Relaxed structures: amorphous Fe57Co21Ta12Cr10

A learned potential made each cell by melting and quenching, and DFT then relaxed it at 0 K.

A cell of the glass, with its volume free (Co20Cr10Fe56Ta12), relaxed in r2SCAN:
98
Lattice="10.7517 0 0 0 10.7517 0 0 0 10.7517" pbc="T T T"
Ta 1.518 3.559 0.003
Fe 0.062 1.419 0.122
Fe 7.932 8.702 0.087
Co 7.565 5.773 0.189
Fe 7.867 0.867 0.297
Fe 0.777 7.91 0.312
Fe 9.176 3.583 0.418
Ta 4.671 5.706 0.633
Cr 10.047 9.864 0.776
Fe 4.115 3.07 1.199
Fe 9.279 7.242 1.333
Fe 6.308 10.021 1.306
Cr 1.922 10.069 1.301
Fe 4.462 8.442 1.543
Co 2.562 7.218 1.833
Co 2.047 1.8 1.928
Co 6.803 4.361 1.896
Fe 0.556 5.808 1.868
Fe 6.609 7.154 1.854
Fe 6.14 2.125 1.964
Fe 0.139 3.272 2.142
Fe 4.199 0.248 2.229
Fe 8.532 2.177 2.347
Cr 2.611 4.604 2.475
Co 8.379 10.558 2.586
Cr 9.001 4.774 2.684
Fe 10.624 0.777 2.873
Ta 0.557 8.593 2.987
Fe 8.156 8.362 3.221
Fe 5.078 4.378 3.348
Fe 3.844 2.197 3.531
Fe 4.527 6.676 3.483
Fe 3.22 8.89 3.548
Fe 5.738 9.011 3.52
Fe 9.831 6.739 3.698
Cr 6.296 0.854 3.804
Fe 2.084 0.242 3.871
Fe 7.088 6.043 3.998
Fe 1.485 2.619 4.062
Fe 2.121 6.744 4.12
Fe 0.631 4.928 4.214
Fe 9.884 2.974 4.335
Cr 7.239 3.422 4.549
Fe 8.609 1.056 4.662
Fe 3.101 4.334 4.865
Fe 9.795 9.47 4.854
Fe 7.402 9.773 5.166
Co 9.218 5.067 5.292
Ta 4.251 10.563 5.371
Cr 5.019 2.735 5.469
Co 6.251 7.721 5.482
Fe 1.768 9.052 5.514
Co 8.612 7.486 5.638
Ta 0.218 0.891 5.702
Fe 0.225 7.269 5.673
Fe 5.178 5.405 5.813
Fe 2.801 1.972 5.993
Fe 3.916 7.853 5.952
Fe 6.648 1.319 6.255
Fe 2.215 6.001 6.396
Ta 0.885 3.65 6.484
Fe 7.411 5.604 6.715
Ta 8.808 2.936 6.808
Co 8.642 0.225 6.963
Fe 6.016 9.893 7.071
Fe 2.176 10.733 7.135
Cr 3.692 4.076 7.318
Fe 10.574 9.362 7.276
Fe 6.236 3.492 7.496
Ta 9.959 5.884 7.509
Co 8.195 8.693 7.499
Fe 5.893 7.576 7.766
Ta 4.409 1.23 8.113
Co 10.736 1.184 8.134
Fe 3.898 9.132 8.139
Cr 1.542 7.611 8.187
Co 2.046 2.254 8.483
Co 6.945 1.312 8.576
Co 1.711 4.95 8.574
Fe 3.766 6.396 8.598
Co 8.27 4.501 8.85
Co 10.582 3.52 8.861
Fe 5.936 5.435 8.872
Co 7.948 6.98 9.028
Fe 9.174 10.465 9.228
Co 8.889 2.107 9.346
Co 9.936 8.252 9.353
Fe 6.472 9.933 9.378
Ta 1.41 10.22 9.459
Fe 3.962 3.751 9.632
Ta 10.278 5.793 10.193
Fe 5.646 7.752 10.194
Ta 6.542 3.369 10.301
Fe 3.054 8.029 10.327
Cr 4.19 10.011 10.437
Fe 5.401 1.222 10.63
Fe 2.987 1.379 10.552
Co 2.215 5.887 10.65

A cell of the glass, with its volume free (Co22Cr10Fe58Ta12), relaxed in r2SCAN:
102
Lattice="10.8616 0 0 0 10.8616 0 0 0 10.8616" pbc="T T T"
Fe 7.446 4.381 0.019
Fe 3.519 0.721 0.215
Co 4.967 4.728 0.335
Co 3.096 2.978 0.449
Fe 10.23 0.727 0.452
Fe 6.934 8.846 0.484
Fe 7.718 1.975 0.696
Fe 2.605 5.597 0.692
Fe 4.316 9.467 0.672
Fe 4.653 7.092 0.809
Co 6.023 0.363 0.9
Fe 9.58 5.344 1.293
Fe 7.026 6.518 1.638
Fe 2.337 8.038 1.568
Fe 9.257 7.966 1.568
Co 5.758 2.986 1.848
Fe 8.408 10.399 1.761
Ta 1.535 1.45 1.866
Fe 0.342 9.554 1.872
Ta 9.653 2.745 1.964
Fe 1.111 4.311 2.235
Co 0.42 6.687 2.412
Co 2.884 10.202 2.366
Fe 4.326 1.277 2.712
Cr 3.454 3.74 2.682
Fe 5.156 5.387 2.684
Fe 7.56 4.326 2.787
Co 7.143 1.485 2.996
Cr 4.854 8.089 2.957
Fe 5.897 10.283 2.995
Fe 10.068 0.513 3.198
Fe 2.931 6.331 3.173
Fe 7.452 8.454 3.203
Fe 8.757 6.514 3.467
Co 0.442 2.447 3.84
Fe 10.024 4.569 3.783
Fe 9.999 8.935 3.825
Cr 1.751 8.356 4.026
Fe 1.43 10.777 4.173
Fe 5.779 3.415 4.332
Fe 6.399 6.497 4.36
Cr 1.437 4.854 4.525
Fe 3.814 10.069 4.581
Fe 10.704 6.81 4.713
Ta 2.73 2.236 4.822
Ta 8.554 2.44 4.777
Ta 8.164 10.4 4.8
Fe 3.861 4.874 4.923
Fe 5.976 8.987 5.188
Ta 5.723 0.979 5.318
Co 8.293 4.961 5.376
Fe 4.084 7.421 5.351
Co 10.837 3.281 5.894
Ta 10.658 0.66 5.95
Ta 8.282 7.668 5.979
Co 1.89 6.808 6.129
Co 10.738 8.635 6.209
Fe 5.925 5.257 6.267
Fe 2.148 9.344 6.364
Fe 3.296 0.59 6.594
Fe 6.889 3.167 6.655
Cr 2.008 4.262 6.736
Fe 4.322 3.062 6.754
Ta 10.548 5.663 6.907
Co 4.593 9.635 7.025
Fe 8.159 1.12 7.086
Co 5.844 7.482 7.147
Cr 3.805 5.565 7.294
Cr 6.904 9.966 7.332
Fe 9.225 3.334 7.447
Fe 1.565 1.902 7.453
Fe 9.341 9.828 7.663
Fe 3.275 7.78 7.843
Fe 5.815 1.372 7.886
Ta 7.774 5.532 8.024
Co 0.863 10.562 8.16
Co 9.731 7.433 8.422
Co 0.431 3.56 8.484
Co 1 8.311 8.485
Fe 5.57 4.285 8.605
Co 9.956 1.135 8.728
Fe 3.547 1.63 8.81
Co 1.536 5.969 8.828
Fe 7.563 8.354 8.834
Fe 3.079 10.112 8.909
Co 7.62 2.743 9.013
Fe 2.847 3.87 9.162
Cr 5.061 8.369 9.377
Fe 9.893 5.22 9.481
Fe 4.015 6.068 9.525
Fe 5.431 10.597 9.529
Fe 7.815 0.303 9.675
Fe 1.297 1.639 9.987
Fe 6.328 6.416 9.959
Fe 9.614 2.918 10.163
Co 2.706 7.931 10.18
Ta 9.813 9.378 10.228
Ta 5.484 2.356 10.292
Cr 8.561 6.851 10.489
Cr 0.796 4.142 10.833
Fe 0.449 7.113 10.823
Fe 1.567 10.008 10.77

A cell of the glass, with its volume free (Co20Cr10Fe56Ta12), relaxed in r2SCAN:
98
Lattice="10.7328 0 0 0 10.7328 0 0 0 10.7328" pbc="T T T"
Cr 9.245 5.452 0.259
Fe 7.878 9.238 0.342
Fe 2.097 0.368 0.364
Cr 4.945 5.864 0.491
Fe 4.483 1.488 0.594
Fe 0.643 7.05 0.611
Fe 0.829 4.438 0.785
Fe 6.964 4.674 0.863
Fe 6.706 2.237 0.971
Ta 10.347 9.918 1.065
Co 2.164 8.849 1.198
Co 3.21 4.008 1.29
Co 6.047 10.198 1.256
Fe 8.868 3.285 1.507
Fe 6.865 7.46 1.565
Fe 4.583 8.168 1.628
Fe 9.247 7.448 1.84
Ta 0.295 2.021 1.897
Cr 3.758 10.416 2.034
Ta 2.721 6.368 2.149
Fe 8.24 0.881 2.216
Co 2.742 1.9 2.22
Co 5.139 3.506 2.238
Fe 0.103 5.678 2.594
Fe 5.73 5.725 2.785
Fe 0.544 8.152 2.935
Co 8.319 9.282 2.887
Cr 1.467 10.592 2.916
Fe 5.538 1.267 2.963
Cr 8.34 5.288 3.004
Fe 1.9 4.091 3.237
Fe 6.993 3.127 3.62
Fe 2.913 8.691 3.599
Co 10.039 0.097 3.656
Ta 5.862 9.495 3.663
Co 9.305 2.627 4.001
Co 3.978 4.897 4.13
Fe 7.39 7.385 4.149
Fe 3.544 0.341 4.221
Fe 3.776 2.648 4.151
Fe 4.692 7.238 4.278
Fe 7.78 0.622 4.52
Fe 0.023 4.435 4.539
Co 1.282 2.032 4.556
Fe 9.785 6.945 4.583
Ta 1.847 6.583 4.879
Co 0.277 8.929 5.134
Fe 6.322 5.436 5.153
Co 8.744 9.261 5.252
Fe 8.629 4.929 5.427
Co 5.68 0.952 5.48
Fe 1.602 10.674 5.621
Fe 9.972 1.072 5.788
Fe 5.077 3.514 5.933
Fe 2.232 4.007 5.941
Ta 3.834 9.131 5.932
Co 6.452 9.05 5.985
Ta 7.72 2.787 6.277
Cr 4.157 5.876 6.4
Ta 3.5 1.485 6.511
Co 10.356 3.31 6.486
Fe 0.115 5.833 6.61
Fe 7.887 6.875 6.559
Fe 1.521 8.144 6.977
Ta 7.83 0.024 7.122
Co 5.749 7.417 7.371
Fe 10.705 10.28 7.422
Fe 1.17 1.837 7.53
Cr 9.719 8.03 7.527
Fe 6.32 4.689 7.678
Fe 5.172 10.265 7.802
Fe 5.826 2.14 7.879
Co 2.353 6.133 7.868
Fe 3.607 3.749 7.999
Co 2.476 10.383 8.02
Fe 9.26 1.798 8.232
Ta 9.025 4.991 8.179
Fe 1.024 4.153 8.321
Fe 3.663 8.196 8.268
Fe 7.411 8.628 8.515
Fe 4.649 5.949 8.894
Fe 3.837 1.325 9.04
Co 0.367 6.357 9.068
Co 9.218 10.051 9.261
Ta 1.09 8.918 9.448
Fe 7.126 6.336 9.501
Fe 0.339 0.858 9.625
Ta 6.545 0.512 9.718
Fe 7.652 3.329 9.668
Cr 10.272 3.178 9.916
Fe 5.08 3.539 10.009
Fe 9.325 7.691 10.01
Fe 2.637 5.111 10.06
Fe 5.656 8.211 10.051
Cr 2.244 2.68 10.186
Cr 3.933 9.813 10.186
Fe 3.072 7.366 10.373
Fe 8.889 1.274 10.722

A cell of the glass, with its volume free (Co22Cr10Fe58Ta12), relaxed in r2SCAN:
102
Lattice="10.8614 0 0 0 10.8614 0 0 0 10.8614" pbc="T T T"
Co 0.845 6.485 0.038
Co 9.636 7.899 0.02
Cr 6.582 1.276 0.085
Fe 7.045 4.168 0.107
Cr 5.175 5.663 0.213
Fe 0.352 1.228 0.251
Fe 9.169 5.42 0.365
Co 3.254 7.085 0.451
Co 5.481 8.056 0.542
Ta 1.245 9.043 0.64
Ta 7.739 9.389 0.656
Fe 2.878 4.783 1.141
Co 5.219 10.458 1.088
Fe 2.802 0.461 1.208
Co 8.952 0.695 1.248
Fe 1.667 2.79 1.538
Fe 9.98 2.909 1.544
Fe 7.122 6.538 1.549
Fe 4.752 1.98 1.803
Co 7.502 2.6 1.772
Fe 0.308 4.91 1.877
Co 3.579 8.843 1.959
Co 5.774 4.298 2.087
Fe 10.015 7.029 2.099
Fe 10.141 9.658 2.122
Fe 1.625 7.068 2.353
Fe 6.854 0.433 2.619
Fe 0.455 0.904 2.634
Fe 4.307 6.402 2.56
Ta 8.582 4.64 2.855
Ta 6.041 8.682 2.937
Fe 9.035 1.69 3.446
Co 8.173 7.418 3.431
Fe 4.407 10.858 3.392
Fe 2.8 1.846 3.46
Ta 1.855 9.828 3.501
Ta 2.106 4.774 3.613
Fe 4.3 3.754 3.742
Fe 8.332 9.847 3.77
Co 0.146 3.088 3.923
Ta 6.526 2.605 4.136
Ta 6.195 5.657 4.214
Fe 10.654 5.718 4.332
Fe 3.958 8.26 4.278
Cr 10.421 8.296 4.265
Fe 1.734 7.326 4.714
Fe 10.4 10.794 4.703
Fe 8.886 3.499 5.22
Fe 3.788 5.929 5.22
Fe 1.567 0.915 5.292
Co 6.87 7.994 5.318
Ta 6.13 10.437 5.352
Cr 8.658 6.16 5.461
Fe 8.437 0.942 5.57
Co 4.303 1.59 5.577
Cr 2.596 3.281 5.688
Fe 3.408 10.252 5.731
Fe 5.057 3.942 6.079
Co 1.386 5.351 6.104
Fe 8.759 9.094 6.153
Fe 1.037 9.364 6.181
Fe 0.038 2.377 6.317
Co 4.663 8.437 6.469
Co 6.485 2.035 6.597
Fe 5.756 6.356 6.669
Fe 10.584 7.241 6.721
Fe 7.3 4.343 6.768
Cr 2.447 7.573 6.977
Cr 10.046 4.661 7.303
Co 3.494 5.26 7.431
Cr 2.377 1.18 7.53
Ta 10.266 10.797 7.488
Fe 7.534 0.066 7.601
Fe 7.96 6.722 7.645
Fe 6.57 8.799 7.613
Fe 5.04 0.382 7.664
Fe 8.746 2.318 7.651
Fe 1.661 3.647 7.989
Fe 4.142 2.882 8.08
Fe 3.329 9.652 8.145
Co 1.131 5.961 8.401
Fe 5.7 4.871 8.707
Fe 0.249 8.489 8.712
Fe 0.061 1.895 8.842
Fe 8.668 8.844 8.781
Fe 6.527 2.434 8.885
Cr 8.292 4.537 8.966
Ta 4.809 7.397 8.968
Co 9.835 6.443 9.132
Fe 2.321 7.726 9.378
Cr 8.472 0.503 9.563
Co 6.075 9.881 9.601
Fe 1.732 10.803 9.581
Fe 3.07 5.055 9.66
Co 4.228 0.853 9.887
Fe 7.332 6.879 9.989
Co 2.465 2.457 10.052
Ta 0.383 4.08 10.213
Fe 8.926 2.658 10.295
Fe 10.172 10.147 10.284
Fe 3.705 9.429 10.482
Fe 4.722 3.255 10.576
